Relaxed structures: In0.625Ga0.375As/In0.3125Al0.5625Ga0.125Sb on GaSb(001)

Each layer is strained to the substrate's lattice, and an alloy is one quasirandom cell.

A superlattice of the two layers (Al13As24Ga9In26Sb24), relaxed in r2SCAN:
96
Lattice="8.6394 0 0 0 8.6394 0 0 0 36.4574" pbc="T T T"
In 0.024 4.34 0.677
Ga 4.296 4.333 0.686
In 0.028 8.618 0.744
In 4.294 8.619 0.744
As 6.372 4.323 2.044
As 2.27 4.339 2.119
As 6.481 8.637 2.198
As 2.161 8.625 2.277
In 6.44 2.207 3.623
In 6.439 6.433 3.63
In 2.203 2.209 3.685
In 2.205 6.433 3.719
As 8.614 2.275 5.102
As 8.609 6.368 5.115
As 4.351 2.161 5.221
As 4.358 6.48 5.236
Ga 4.365 0.003 6.531
In 8.592 0.005 6.494
Ga 4.358 4.318 6.506
Ga 8.589 4.319 6.481
As 2.151 4.32 7.691
As 2.261 0.002 7.813
As 6.477 4.319 7.866
As 6.376 0.003 7.982
In 2.192 2.207 9.234
Ga 6.445 2.204 9.24
In 2.193 6.435 9.233
Ga 6.445 6.438 9.241
As 8.535 2.174 10.564
As 8.536 6.468 10.568
As 4.424 2.281 10.67
As 4.423 6.362 10.674
In 4.371 0.004 12.037
In 8.585 0.004 12.042
Ga 4.376 4.319 12.084
In 8.592 4.319 12.091
As 2.277 4.313 13.422
As 2.162 0.011 13.452
As 6.474 0.003 13.587
As 6.366 4.32 13.552
In 2.203 6.481 14.931
In 2.204 2.162 14.965
In 6.436 2.164 15.065
In 6.434 6.479 15.06
As 0.043 6.462 16.425
As 0.031 2.176 16.452
As 4.286 2.065 16.592
As 4.268 6.577 16.565
In 0.049 4.33 17.949
In 0.043 8.627 17.925
In 4.273 4.33 17.979
Al 4.276 8.628 17.952
Sb 6.403 8.561 19.512
Sb 6.491 4.396 19.611
Sb 2.236 0.001 19.652
Sb 2.151 4.318 19.754
Al 2.165 2.135 21.23
In 6.476 2.131 21.19
Al 2.166 6.504 21.228
Al 6.476 6.505 21.158
Sb 4.352 6.485 22.737
Sb 8.61 6.491 22.736
Sb 0.07 2.158 22.839
Sb 4.248 2.156 22.842
Al 4.336 4.348 24.309
Ga 8.626 4.352 24.316
Al 4.336 8.611 24.317
Al 8.623 8.616 24.324
Sb 2.164 4.413 25.81
Sb 2.162 8.543 25.799
Sb 6.477 0.001 25.879
Sb 6.477 4.311 25.888
In 2.171 2.149 27.423
Ga 6.465 2.144 27.426
Al 2.173 6.489 27.424
Al 6.47 6.486 27.43
Sb 0.012 6.491 28.916
Sb 8.546 2.148 29.011
Sb 4.311 6.559 28.973
Sb 4.41 2.079 29.066
In 4.321 4.349 30.654
In 0.004 4.353 30.668
In 0.004 8.605 30.712
Al 4.324 8.606 30.651
Sb 2.276 -0.001 32.337
Sb 6.371 8.529 32.304
Sb 2.168 4.315 32.398
Sb 6.477 4.424 32.366
Al 2.203 2.149 33.907
In 6.446 2.145 33.924
Al 2.198 6.486 33.905
Al 6.441 6.489 33.967
Sb 0.017 6.511 35.398
Sb 0.098 2.129 35.471
Sb 4.3 6.405 35.52
Sb 4.23 2.229 35.586
